Relaxed point defects in SiZnP2 (Pca21)

Each is one defect in a periodic cell, named by the atoms that it adds and removes. Nearby atoms may have rearranged, and its site needn't be the most stable one. Unless it was free, the lattice is the bulk crystal's, which may come from another functional.

One interstitial P atom (P65Si32Zn32, charge +2, atomic moments summing to 0.5 μB), loosely relaxed in r2SCAN:
129
Lattice="6.4626 -7.6001 0 -6.4626 -7.6001 0 0 0 -24.6524" pbc="T T T"
P 2.965 -8.648 -22.521
P 0.128 -6.564 -22.472
P 0.418 -14.137 -22.435
P -2.883 -8.521 -22.424
P 3.72 -4.439 -22.405
P 0.366 -10.578 -22.266
P -2.78 -4.637 -22.329
P 0.449 -2.892 -22.313
Zn 2.272 -6.123 -22.01
Si -3.884 -10.321 -21.568
Si -0.7 -4.693 -21.552
Si -0.691 -12.408 -21.54
Si 2.444 -10.587 -21.502
Zn -0.681 -8.595 -21.549
Zn -3.838 -6.585 -21.55
Zn -0.194 -0.894 -21.351
P 4.016 -7.468 -21.083
P -0.582 -12.469 -19.295
P 2.666 -10.488 -19.287
P -3.767 -10.414 -19.327
P -0.559 -4.866 -19.321
P -0.499 -8.529 -19.211
P 2.851 -6.922 -19.238
P -3.705 -6.759 -19.198
P -0.394 -0.959 -19.037
Zn 1.669 -4.79 -18.578
Zn -1.568 -10.498 -18.468
Si -1.585 -6.692 -18.454
Zn -1.57 -2.926 -18.46
Zn 1.632 -12.435 -18.449
Si 1.608 -8.7 -18.45
Si -4.724 -8.603 -18.382
Si 4.97 -6.697 -18.355
P -4.761 -8.665 -16.154
P 1.667 -8.665 -16.212
P -1.558 -6.63 -16.21
P 1.76 -4.765 -16.198
P 1.729 -12.336 -16.116
P -1.493 -10.555 -16.127
P 4.903 -6.635 -16.145
P -1.493 -2.973 -16.126
Zn 0.673 -14.298 -15.353
Si 0.628 -10.505 -15.385
Zn 3.882 -8.625 -15.38
Zn 0.659 -6.691 -15.388
Si -2.601 -4.802 -15.388
Si 3.865 -4.782 -15.388
Si 0.645 -2.923 -15.418
Zn -2.552 -8.599 -15.349
P 0.637 -2.85 -13.164
P 0.632 -10.429 -13.143
P -2.595 -4.842 -13.144
P 3.858 -4.834 -13.148
P -2.504 -8.529 -13.023
P 3.954 -8.536 -13.045
P -5.736 -6.745 -13.025
P 0.733 -6.745 -13.048
Zn -0.407 -12.385 -12.311
Zn -3.639 -10.483 -12.308
Zn 2.829 -10.489 -12.31
Si -0.363 -8.581 -12.318
Si -3.595 -6.684 -12.313
Si 2.87 -6.688 -12.326
Zn -0.398 -4.795 -12.311
Si -0.364 -0.997 -12.336
P -0.367 -8.631 -10.057
P -3.605 -6.605 -10.053
P 2.857 -6.604 -10.064
P -0.369 -1.04 -10.07
P -0.482 -12.3 -9.956
P -3.709 -10.526 -9.952
P 2.756 -10.526 -9.954
P -0.479 -4.706 -9.956
Zn 0.628 -14.26 -9.251
Si 0.628 -10.466 -9.239
Zn -2.594 -8.567 -9.237
Zn 3.869 -8.565 -9.245
Zn 0.636 -6.659 -9.239
Si -2.605 -4.761 -9.243
Si 3.855 -4.761 -9.245
Si 0.625 -2.87 -9.241
P 0.587 -10.392 -6.991
P -2.64 -4.817 -6.994
P 3.82 -4.816 -6.995
P 0.587 -2.793 -6.992
P 0.511 -14.311 -6.894
P -2.718 -8.489 -6.883
P 3.746 -8.489 -6.889
P 0.516 -6.713 -6.886
Zn 1.612 -12.351 -6.201
Zn -1.622 -10.451 -6.196
Si 1.612 -8.55 -6.188
Si -4.857 -8.548 -6.191
Si -1.621 -6.649 -6.181
Si 4.839 -6.648 -6.182
Zn 1.612 -4.751 -6.196
Zn -1.622 -2.849 -6.197
P -4.883 -8.599 -3.931
P 1.584 -8.601 -3.925
P -1.647 -6.581 -3.923
P 4.819 -6.578 -3.918
P 1.51 -12.276 -3.837
P -1.726 -10.503 -3.836
P 1.503 -4.672 -3.834
P -1.728 -2.893 -3.837
Si -0.618 -12.332 -3.131
Si -3.861 -10.431 -3.136
Si 2.603 -10.437 -3.13
Zn -0.631 -8.549 -3.133
Zn -3.861 -6.636 -3.133
Zn 2.6 -6.628 -3.139
Si -0.631 -4.727 -3.141
Zn -0.633 -0.944 -3.119
P -0.624 -12.387 -0.866
P 2.574 -10.365 -0.856
P -3.891 -10.347 -0.876
P -0.656 -4.769 -0.882
P -0.742 -8.501 -0.766
P -3.96 -6.671 -0.77
P 2.47 -6.645 -0.753
P 5.713 -8.47 -0.723
Si 0.368 -14.231 -0.055
Si -2.88 -8.51 -0.054
Si 3.56 -8.491 -0.099
Si 0.297 -6.63 -0.096
Zn -2.843 -4.715 -0.055
Zn 3.635 -4.684 -0.127
Zn 0.391 -10.435 -0.002
Zn 0.385 -2.823 -0.046

One interstitial Zn atom (P64Si32Zn33, charge +2), loosely relaxed in r2SCAN:
129
Lattice="6.4626 -7.6001 0 -6.4626 -7.6001 0 0 0 -24.6524" pbc="T T T"
P 0.379 -14.181 -22.398
P -2.852 -8.615 -22.403
P 3.613 -8.616 -22.397
P 0.379 -6.58 -22.403
P 0.489 -10.513 -22.29
P -2.744 -4.687 -22.284
P 3.715 -4.684 -22.301
P 0.485 -2.909 -22.293
Si -0.624 -12.346 -21.594
Si -3.853 -10.453 -21.59
Si 2.613 -10.455 -21.582
Zn -0.629 -8.551 -21.612
Zn -3.86 -6.649 -21.603
Zn 2.604 -6.645 -21.612
Si -0.615 -4.745 -21.584
Zn -0.629 -0.952 -21.596
P -0.614 -12.409 -19.333
P -3.822 -10.388 -19.331
P 2.638 -10.384 -19.313
P -0.588 -4.808 -19.324
P -0.519 -8.483 -19.241
P -3.746 -6.724 -19.225
P 2.711 -6.703 -19.242
P -0.516 -0.883 -19.223
Zn 1.596 -12.374 -18.627
Zn -1.615 -10.439 -18.543
Si -4.845 -8.562 -18.52
Si 1.613 -8.535 -18.538
Si 4.838 -6.653 -18.527
Si -1.609 -6.648 -18.529
Zn 1.619 -4.748 -18.524
Zn -1.609 -2.849 -18.539
P -4.801 -8.625 -16.251
P 1.656 -8.55 -16.274
P -1.583 -6.598 -16.262
P 4.852 -6.569 -16.256
P 1.726 -12.237 -16.159
P -1.539 -10.502 -16.177
P 1.707 -4.681 -16.154
P -1.497 -2.89 -16.167
Zn 0.577 -14.329 -15.465
Si 0.576 -10.335 -15.494
Si -2.542 -4.742 -15.48
Zn -2.603 -8.546 -15.414
Zn 3.859 -8.545 -15.441
Zn 0.616 -6.626 -15.414
Si 3.833 -4.738 -15.431
Si 0.62 -2.85 -15.428
Zn 1.56 -12.365 -13.801
P 0.584 -10.299 -13.199
P -2.609 -4.851 -13.168
P 3.813 -4.812 -13.172
P 0.6 -2.796 -13.164
P -2.511 -8.55 -13.055
P 3.913 -8.484 -13.083
P 0.687 -6.707 -13.055
P -5.739 -6.815 -13.014
Zn -3.672 -10.473 -12.283
Zn 2.824 -10.391 -12.263
Si -3.574 -6.757 -12.264
Si 2.829 -6.652 -12.304
Si -0.458 -1.024 -12.28
Zn -0.53 -12.347 -12.238
Si -0.416 -8.501 -12.248
Zn -0.354 -4.738 -12.245
P -0.386 -8.614 -10.012
P -3.605 -6.6 -10.027
P 2.845 -6.593 -10.047
P -0.387 -1.027 -10.037
P -0.489 -12.289 -9.918
P -3.72 -10.513 -9.936
P 2.743 -10.519 -9.932
P -0.486 -4.696 -9.919
Zn 0.628 -14.254 -9.211
Si 0.62 -10.454 -9.194
Zn -2.609 -8.566 -9.178
Zn 3.855 -8.552 -9.2
Zn 0.633 -6.649 -9.184
Si -2.61 -4.753 -9.199
Si 3.837 -4.752 -9.203
Si 0.62 -2.857 -9.193
P 0.591 -10.392 -6.957
P -2.644 -4.815 -6.961
P 3.821 -4.818 -6.965
P 0.59 -2.79 -6.956
P 0.524 -14.317 -6.869
P 3.753 -8.489 -6.863
P -2.709 -8.487 -6.848
P 0.526 -6.716 -6.849
Zn 1.609 -12.354 -6.14
Zn -1.622 -10.454 -6.143
Si -4.843 -8.552 -6.134
Si 1.624 -8.555 -6.134
Si -1.61 -6.646 -6.133
Si 4.852 -6.65 -6.14
Zn 1.611 -4.749 -6.139
Zn -1.621 -2.85 -6.143
P -4.867 -8.615 -3.887
P 1.596 -8.617 -3.887
P -1.635 -6.584 -3.886
P 4.828 -6.587 -3.892
P 1.529 -12.287 -3.799
P -1.698 -10.512 -3.802
P 1.532 -4.687 -3.798
P -1.698 -2.912 -3.801
Si -0.6 -12.347 -3.085
Si -3.829 -10.451 -3.084
Si 2.634 -10.452 -3.083
Zn -0.621 -8.55 -3.07
Zn -3.852 -6.647 -3.071
Zn 2.612 -6.648 -3.072
Si -0.597 -4.745 -3.082
Zn -0.621 -0.95 -3.07
P -0.598 -12.405 -0.834
P -3.836 -10.397 -0.833
P 2.627 -10.401 -0.831
P -0.602 -4.802 -0.831
P -0.703 -8.496 -0.72
P -3.93 -6.697 -0.721
P 2.534 -6.7 -0.722
P -0.705 -0.896 -0.72
Si 0.389 -14.253 -0.018
Zn 0.434 -10.448 -0.008
Si -2.846 -8.544 -0.022
Si 3.616 -8.547 -0.018
Si 0.389 -6.65 -0.021
Zn -2.795 -4.748 -0.002
Zn 3.67 -4.747 -0.018
Zn 0.433 -2.846 -0.009

One interstitial Zn atom (P64Si32Zn33, charge +1, atomic moments summing to 0.5 μB), relaxed in r2SCAN:
129
Lattice="6.4626 -7.6001 0 -6.4626 -7.6001 0 0 0 -24.6524" pbc="T T T"
P 0.382 -14.181 -22.398
P -2.851 -8.614 -22.401
P 3.613 -8.611 -22.4
P 0.384 -6.58 -22.4
P 0.486 -10.507 -22.289
P -2.739 -4.684 -22.283
P 3.721 -4.681 -22.292
P 0.484 -2.904 -22.29
Si -0.616 -12.345 -21.581
Si -3.853 -10.451 -21.581
Si 2.613 -10.449 -21.584
Zn -0.63 -8.548 -21.591
Zn -3.856 -6.647 -21.593
Zn 2.607 -6.644 -21.593
Si -0.61 -4.745 -21.577
Zn -0.63 -0.947 -21.581
P -0.594 -12.407 -19.325
P -3.821 -10.383 -19.327
P 2.646 -10.37 -19.328
P -0.586 -4.805 -19.322
P -0.518 -8.484 -19.228
P -3.739 -6.723 -19.227
P 2.715 -6.705 -19.23
P -0.517 -0.88 -19.217
Zn 1.628 -12.356 -18.611
Zn -1.613 -10.445 -18.527
Si -4.844 -8.553 -18.51
Si 1.615 -8.537 -18.518
Si -1.606 -6.645 -18.517
Si 4.843 -6.645 -18.512
Zn 1.622 -4.746 -18.514
Zn -1.609 -2.846 -18.525
P 1.652 -8.575 -16.257
P -1.577 -6.6 -16.256
P 1.728 -12.241 -16.196
P -1.546 -10.499 -16.166
P -4.807 -8.614 -16.244
P 4.841 -6.574 -16.248
P 1.704 -4.686 -16.154
P -1.492 -2.889 -16.161
Zn 0.576 -14.304 -15.459
Si 0.571 -10.371 -15.468
Si -2.546 -4.743 -15.473
Zn 3.856 -8.552 -15.413
Zn -2.608 -8.542 -15.397
Zn 0.625 -6.638 -15.407
Si 3.827 -4.737 -15.422
Si 0.625 -2.849 -15.423
Zn 1.584 -12.362 -13.807
P 0.546 -10.329 -13.173
P -2.567 -4.855 -13.159
P 3.806 -4.809 -13.165
P 0.612 -2.82 -13.168
P 3.917 -8.499 -13.06
P 0.711 -6.685 -13.05
P 0.67 -14.382 -13.009
P -2.534 -8.517 -13.04
Zn -3.671 -10.458 -12.296
Zn 2.809 -10.418 -12.292
Si -0.423 -8.471 -12.282
Si -3.619 -6.722 -12.279
Si 2.833 -6.66 -12.317
Zn -0.352 -4.75 -12.257
Si -0.438 -1.048 -12.291
Zn -0.532 -12.349 -12.244
P 2.846 -6.596 -10.056
P -0.386 -8.609 -10.036
P -3.619 -6.601 -10.032
P -0.386 -1.045 -10.042
P -0.494 -12.292 -9.916
P -3.722 -10.519 -9.943
P 2.739 -10.523 -9.948
P -0.491 -4.7 -9.922
Zn 0.618 -14.264 -9.222
Si 0.616 -10.451 -9.214
Zn -2.606 -8.564 -9.209
Zn 3.855 -8.559 -9.224
Zn 0.631 -6.652 -9.205
Si -2.62 -4.757 -9.211
Si 3.835 -4.756 -9.211
Si 0.619 -2.867 -9.2
P 0.588 -10.39 -6.968
P -2.642 -4.818 -6.966
P 3.819 -4.82 -6.966
P 0.59 -2.795 -6.957
P 0.523 -14.32 -6.87
P -2.707 -8.488 -6.863
P 3.753 -8.49 -6.874
P 0.526 -6.717 -6.859
Zn 1.609 -12.352 -6.15
Zn -1.622 -10.455 -6.147
Si -4.84 -8.556 -6.145
Si 1.623 -8.556 -6.145
Si 4.851 -6.652 -6.147
Si -1.61 -6.648 -6.142
Zn 1.611 -4.752 -6.143
Zn -1.623 -2.851 -6.148
P -4.867 -8.615 -3.894
P 1.597 -8.619 -3.893
P -1.634 -6.585 -3.889
P 4.829 -6.588 -3.894
P 1.531 -12.288 -3.803
P -1.7 -10.513 -3.8
P 1.532 -4.687 -3.798
P -1.701 -2.912 -3.801
Si -0.598 -12.347 -3.088
Si 2.631 -10.452 -3.084
Si -3.832 -10.449 -3.085
Zn -0.619 -8.55 -3.072
Zn 2.613 -6.65 -3.075
Zn -3.85 -6.649 -3.072
Si -0.597 -4.744 -3.085
Zn -0.619 -0.95 -3.072
P -0.598 -12.404 -0.836
P -3.836 -10.397 -0.833
P 2.628 -10.399 -0.831
P -0.599 -4.804 -0.833
P -0.704 -8.493 -0.721
P -3.928 -6.696 -0.72
P 2.537 -6.697 -0.724
P -0.704 -0.893 -0.721
Si 0.39 -14.25 -0.016
Zn 0.434 -10.446 -0.004
Si -2.846 -8.546 -0.017
Si 3.617 -8.545 -0.016
Si 0.392 -6.65 -0.017
Zn -2.791 -4.746 0.002
Zn 3.672 -4.745 -0.006
Zn 0.433 -2.846 -0.004

One interstitial Si atom (P64Si33Zn32, charge +4), loosely relaxed in r2SCAN:
129
Lattice="6.4626 -7.6001 0 -6.4626 -7.6001 0 0 0 -24.6524" pbc="T T T"
P 0.379 -14.183 -22.398
P -2.852 -8.613 -22.402
P 3.609 -8.615 -22.394
P 0.38 -6.583 -22.405
P 0.487 -10.509 -22.291
P -2.741 -4.69 -22.285
P 3.714 -4.684 -22.304
P 0.486 -2.907 -22.3
Si -0.621 -12.344 -21.604
Si -3.851 -10.453 -21.598
Si 2.613 -10.46 -21.588
Zn -0.63 -8.55 -21.619
Zn -3.859 -6.646 -21.611
Zn 2.604 -6.642 -21.623
Si -0.608 -4.745 -21.595
Zn -0.629 -0.952 -21.613
P -0.628 -12.401 -19.337
P -3.823 -10.394 -19.339
P 2.64 -10.382 -19.308
P 2.713 -6.705 -19.25
P -0.587 -4.803 -19.332
P -0.523 -8.486 -19.247
P -3.74 -6.731 -19.222
P -0.517 -0.889 -19.234
Zn 1.592 -12.385 -18.707
Zn -1.625 -10.431 -18.552
Si 1.608 -8.532 -18.556
Si 4.84 -6.657 -18.552
Zn -1.607 -2.849 -18.556
Si -4.845 -8.569 -18.542
Si -1.599 -6.645 -18.549
Zn 1.618 -4.752 -18.545
P -4.788 -8.644 -16.27
P 1.652 -8.548 -16.288
P -1.576 -6.607 -16.274
P 4.836 -6.563 -16.279
P -1.561 -10.495 -16.184
P 1.703 -4.686 -16.169
P -1.497 -2.871 -16.178
P 1.724 -12.234 -16.088
Zn 0.544 -14.388 -15.52
Si 0.541 -10.305 -15.522
Zn 3.849 -8.535 -15.458
Si -2.492 -4.74 -15.514
Zn -2.606 -8.537 -15.408
Zn 0.621 -6.625 -15.425
Si 3.822 -4.738 -15.442
Si 0.623 -2.855 -15.448
Si 1.613 -12.366 -13.822
P 0.618 -10.361 -13.221
P -2.668 -4.854 -13.176
P 3.801 -4.808 -13.184
P 0.604 -2.772 -13.184
P -2.503 -8.569 -13.051
P 3.914 -8.449 -13.103
P 0.679 -6.714 -13.067
P -5.694 -6.748 -13.041
Zn -3.678 -10.479 -12.26
Si 2.817 -6.636 -12.289
Si -0.476 -1.024 -12.267
Zn -0.572 -12.329 -12.205
Zn 2.869 -10.331 -12.211
Si -0.412 -8.5 -12.218
Si -3.546 -6.788 -12.206
Zn -0.316 -4.715 -12.23
P -0.38 -8.617 -9.998
P -3.605 -6.613 -9.987
P 2.841 -6.596 -10.04
P -0.389 -1.022 -10.038
P -0.488 -12.29 -9.901
P -3.721 -10.521 -9.926
P 2.744 -10.521 -9.906
P -0.49 -4.699 -9.92
Zn 0.622 -14.255 -9.184
Si 0.618 -10.457 -9.171
Zn -2.604 -8.587 -9.163
Zn 3.853 -8.545 -9.182
Zn 0.634 -6.646 -9.169
Si -2.606 -4.758 -9.176
Si 3.831 -4.758 -9.187
Si 0.621 -2.859 -9.187
P 3.823 -4.816 -6.956
P 0.586 -2.791 -6.956
P 0.521 -14.318 -6.853
P 0.591 -10.395 -6.942
P 3.753 -8.492 -6.852
P -2.642 -4.816 -6.946
P -2.711 -8.49 -6.842
P 0.524 -6.716 -6.844
Zn 1.61 -12.357 -6.134
Zn -1.623 -10.454 -6.135
Si -4.845 -8.556 -6.128
Si 1.622 -8.553 -6.126
Si -1.611 -6.651 -6.124
Si 4.848 -6.651 -6.13
Zn 1.61 -4.749 -6.135
Zn -1.621 -2.85 -6.136
P -4.872 -8.612 -3.884
P 1.596 -8.615 -3.883
P -1.637 -6.589 -3.88
P 4.825 -6.59 -3.886
P 1.529 -12.293 -3.796
P -1.699 -10.51 -3.799
P 1.531 -4.689 -3.797
P -1.7 -2.909 -3.8
Si -0.605 -12.348 -3.086
Si -3.836 -10.45 -3.086
Si 2.628 -10.455 -3.083
Zn -0.622 -8.552 -3.067
Zn -3.852 -6.65 -3.066
Zn 2.611 -6.649 -3.067
Si -0.604 -4.745 -3.084
Zn -0.625 -0.951 -3.065
P -0.594 -12.398 -0.835
P -3.831 -10.401 -0.835
P 2.631 -10.407 -0.83
P -0.596 -4.799 -0.834
P -0.698 -8.497 -0.722
P -3.925 -6.695 -0.721
P 2.54 -6.7 -0.721
P -0.7 -0.896 -0.72
Si 0.387 -14.249 -0.017
Zn 0.433 -10.448 -0.006
Si 3.615 -8.554 -0.015
Si -2.847 -8.546 -0.021
Si 0.387 -6.649 -0.02
Zn -2.794 -4.749 -0.001
Zn 3.669 -4.748 -0.016
Zn 0.433 -2.848 -0.012

One interstitial Si atom (P64Si33Zn32, charge +2), loosely relaxed in r2SCAN:
129
Lattice="6.4626 -7.6001 0 -6.4626 -7.6001 0 0 0 -24.6524" pbc="T T T"
Zn 3.679 -4.746 -24.649
Zn 0.438 -2.842 -24.645
Si -1.906 -6.606 -23.383
P 0.336 -14.182 -22.393
P -2.882 -8.642 -22.414
P 3.601 -8.632 -22.409
P 0.363 -6.573 -22.408
P 0.463 -10.541 -22.302
P -2.723 -4.669 -22.264
P 3.697 -4.694 -22.284
P 0.493 -2.873 -22.277
Si -0.65 -12.358 -21.524
Si -3.876 -10.499 -21.482
Si 2.547 -10.404 -21.527
Zn -0.62 -8.613 -21.497
Zn -3.969 -6.669 -21.482
Zn 2.664 -6.677 -21.493
Si -0.572 -4.683 -21.489
Zn -0.653 -0.939 -21.518
P -0.6 -12.412 -19.287
P -3.828 -10.39 -19.262
P 2.636 -10.388 -19.296
P -0.586 -4.81 -19.265
P -0.53 -8.489 -19.175
P -3.76 -6.721 -19.174
P 2.7 -6.716 -19.167
P -0.537 -0.881 -19.182
Zn 1.611 -12.348 -18.467
Si -1.626 -6.65 -18.451
Zn -1.614 -2.845 -18.46
Zn -1.613 -10.458 -18.45
Si -4.871 -8.559 -18.447
Si 1.606 -8.558 -18.449
Si 4.836 -6.644 -18.445
Zn 1.622 -4.754 -18.431
P -4.834 -8.616 -16.206
P 1.631 -8.621 -16.208
P -1.601 -6.584 -16.211
P 4.863 -6.582 -16.204
P 1.697 -12.287 -16.13
P -1.532 -10.517 -16.117
P 1.697 -4.685 -16.103
P -1.535 -2.918 -16.124
Zn 0.622 -14.247 -15.387
Si 0.594 -10.459 -15.393
Zn -2.613 -8.556 -15.389
Zn 3.852 -8.554 -15.388
Zn 0.619 -6.653 -15.388
Si -2.638 -4.749 -15.395
Si 3.829 -4.749 -15.386
Si 0.59 -2.853 -15.389
P 0.601 -10.4 -13.148
P -2.628 -4.802 -13.148
P 3.834 -4.801 -13.141
P 0.598 -2.796 -13.144
P 0.703 -14.306 -13.044
P -2.533 -8.499 -13.046
P 3.929 -8.499 -13.045
P 0.701 -6.708 -13.044
Zn -0.433 -12.356 -12.314
Zn 2.796 -10.45 -12.314
Zn -3.668 -10.449 -12.313
Si -0.39 -8.552 -12.329
Si -3.618 -6.656 -12.328
Si 2.842 -6.656 -12.328
Zn -0.434 -4.755 -12.314
Si -0.391 -0.947 -12.328
P -0.383 -8.62 -10.063
P -3.612 -6.587 -10.061
P 2.851 -6.586 -10.062
P -0.381 -1.014 -10.062
P -0.485 -12.291 -9.953
P -3.717 -10.51 -9.951
P 2.745 -10.511 -9.952
P -0.486 -4.688 -9.952
Zn 0.628 -6.649 -9.259
Zn 0.63 -14.249 -9.247
Si 0.617 -10.454 -9.243
Zn -2.604 -8.551 -9.245
Zn 3.86 -8.551 -9.249
Si -2.613 -4.746 -9.245
Si 3.852 -4.746 -9.245
Si 0.618 -2.849 -9.243
P 0.588 -10.388 -6.988
P -2.642 -4.814 -6.99
P 3.825 -4.814 -6.99
P 0.591 -2.786 -6.988
P 0.528 -14.312 -6.887
P -2.709 -8.489 -6.885
P 3.754 -8.482 -6.89
P 0.52 -6.713 -6.898
Zn 1.613 -12.347 -6.193
Zn -1.619 -10.451 -6.189
Si -4.841 -8.548 -6.18
Si 1.619 -8.547 -6.197
Si -1.613 -6.647 -6.192
Si 4.856 -6.645 -6.185
Zn 1.612 -4.752 -6.213
Zn -1.62 -2.848 -6.205
P -4.858 -8.612 -3.908
P 1.604 -8.603 -3.933
P -1.624 -6.584 -3.924
P 4.844 -6.584 -3.92
P 1.53 -12.281 -3.823
P -1.7 -10.516 -3.82
P 1.53 -4.694 -3.849
P -1.698 -2.902 -3.834
Si -0.598 -4.739 -3.151
Si -0.598 -12.346 -3.11
Si -3.839 -10.463 -3.137
Si 2.629 -10.437 -3.146
Zn -0.61 -8.55 -3.143
Zn -3.833 -6.632 -3.132
Zn 2.633 -6.643 -3.139
Zn -0.61 -0.946 -3.111
P -3.857 -10.447 -0.876
P 2.596 -10.333 -0.88
P -0.568 -4.804 -0.87
P -0.603 -12.407 -0.843
P -0.697 -8.522 -0.751
P 2.579 -6.693 -0.766
P -3.937 -6.709 -0.721
P -0.694 -0.905 -0.737
Si -2.867 -8.616 -0.076
Si 0.453 -6.659 -0.081
Zn -2.818 -4.619 -0.123
Si 0.367 -14.251 -0.008
Zn 0.428 -10.467 -0.009
Si 3.636 -8.534 -0.027

One interstitial Si atom (P64Si33Zn32, charge +3, atomic moments summing to 0.5 μB), relaxed in r2SCAN:
129
Lattice="6.4626 -7.6001 0 -6.4626 -7.6001 0 0 0 -24.6524" pbc="T T T"
P 0.377 -14.18 -22.401
P -2.853 -8.616 -22.404
P 3.609 -8.616 -22.398
P 0.379 -6.581 -22.407
P 0.488 -10.51 -22.294
P -2.741 -4.687 -22.288
P 3.715 -4.683 -22.305
P 0.486 -2.908 -22.302
Si -0.623 -12.343 -21.605
Si -3.854 -10.454 -21.601
Si 2.611 -10.458 -21.593
Zn -0.631 -8.551 -21.621
Zn -3.861 -6.646 -21.621
Zn 2.602 -6.643 -21.626
Si -0.611 -4.744 -21.597
Zn -0.63 -0.953 -21.616
P -0.621 -12.403 -19.336
P -3.823 -10.391 -19.339
P 2.644 -10.38 -19.315
P -0.588 -4.804 -19.333
P -0.523 -8.487 -19.245
P -3.74 -6.731 -19.23
P 2.711 -6.707 -19.25
P -0.518 -0.885 -19.235
Zn 1.602 -12.38 -18.695
Si 1.609 -8.536 -18.551
Zn -1.605 -2.848 -18.552
Zn -1.624 -10.434 -18.548
Si -4.847 -8.565 -18.539
Si 4.837 -6.654 -18.546
Si -1.601 -6.646 -18.547
Zn 1.619 -4.751 -18.545
P -4.797 -8.632 -16.264
P 1.651 -8.559 -16.282
P -1.574 -6.61 -16.274
P 4.827 -6.564 -16.272
P -1.563 -10.494 -16.178
P 1.7 -4.688 -16.17
P -1.491 -2.874 -16.174
P 1.725 -12.243 -16.123
Zn 0.537 -14.371 -15.503
Si 0.542 -10.322 -15.51
Si -2.495 -4.741 -15.514
Zn -2.613 -8.535 -15.403
Zn 3.848 -8.541 -15.447
Zn 0.624 -6.631 -15.421
Si 3.817 -4.736 -15.434
Si 0.629 -2.854 -15.441
Si 1.633 -12.367 -13.837
P 0.597 -10.373 -13.205
P -2.632 -4.849 -13.174
P 3.795 -4.804 -13.175
P 0.609 -2.779 -13.181
P 3.917 -8.458 -13.093
P 0.691 -6.709 -13.062
P 0.737 -14.329 -13.022
P -2.509 -8.555 -13.047
Zn -3.677 -10.469 -12.259
Si 2.821 -6.641 -12.292
Si -0.46 -1.026 -12.275
Zn -0.575 -12.322 -12.202
Zn 2.863 -10.348 -12.224
Si -0.407 -8.497 -12.236
Si -3.56 -6.769 -12.215
Zn -0.317 -4.722 -12.238
P -0.38 -8.616 -10.007
P -3.605 -6.611 -9.993
P 2.843 -6.597 -10.04
P -0.387 -1.024 -10.04
P -0.49 -12.29 -9.898
P -3.718 -10.52 -9.924
P 2.746 -10.522 -9.913
P -0.487 -4.697 -9.921
Zn 0.622 -14.257 -9.184
Si 0.62 -10.454 -9.176
Zn -2.601 -8.581 -9.163
Zn 3.855 -8.548 -9.183
Zn 0.633 -6.648 -9.17
Si -2.605 -4.757 -9.179
Si 3.834 -4.758 -9.185
Si 0.621 -2.857 -9.186
P 3.821 -4.819 -6.953
P 0.587 -2.792 -6.954
P 0.522 -14.32 -6.852
P 0.591 -10.391 -6.946
P 3.755 -8.489 -6.852
P -2.641 -4.819 -6.949
P -2.709 -8.489 -6.84
P 0.525 -6.719 -6.842
Zn 1.609 -12.355 -6.136
Zn -1.623 -10.455 -6.135
Si -4.843 -8.557 -6.125
Si 1.625 -8.554 -6.122
Si -1.609 -6.65 -6.119
Si 4.851 -6.65 -6.124
Zn 1.61 -4.751 -6.133
Zn -1.622 -2.851 -6.135
P -4.868 -8.617 -3.882
P 1.597 -8.619 -3.879
P -1.636 -6.587 -3.877
P 4.828 -6.589 -3.88
P 1.529 -12.289 -3.798
P -1.7 -10.513 -3.799
P 1.529 -4.687 -3.796
P -1.7 -2.913 -3.798
Si -0.599 -12.346 -3.082
Si -3.83 -10.453 -3.081
Si 2.632 -10.456 -3.08
Zn -0.621 -8.554 -3.067
Zn -3.854 -6.648 -3.068
Zn 2.611 -6.648 -3.07
Si -0.599 -4.745 -3.08
Zn -0.622 -0.954 -3.066
P -0.598 -12.405 -0.832
P -3.836 -10.398 -0.832
P 2.627 -10.401 -0.829
P -0.602 -4.804 -0.831
P -0.704 -8.497 -0.719
P -3.93 -6.697 -0.72
P 2.533 -6.7 -0.722
P -0.706 -0.896 -0.718
Si 0.389 -14.254 -0.023
Zn 0.433 -10.447 -0.015
Si -2.847 -8.544 -0.025
Si 3.615 -8.547 -0.022
Si 0.389 -6.652 -0.027
Zn -2.795 -4.749 -0.01
Zn 3.67 -4.748 -0.025
Zn 0.433 -2.847 -0.021
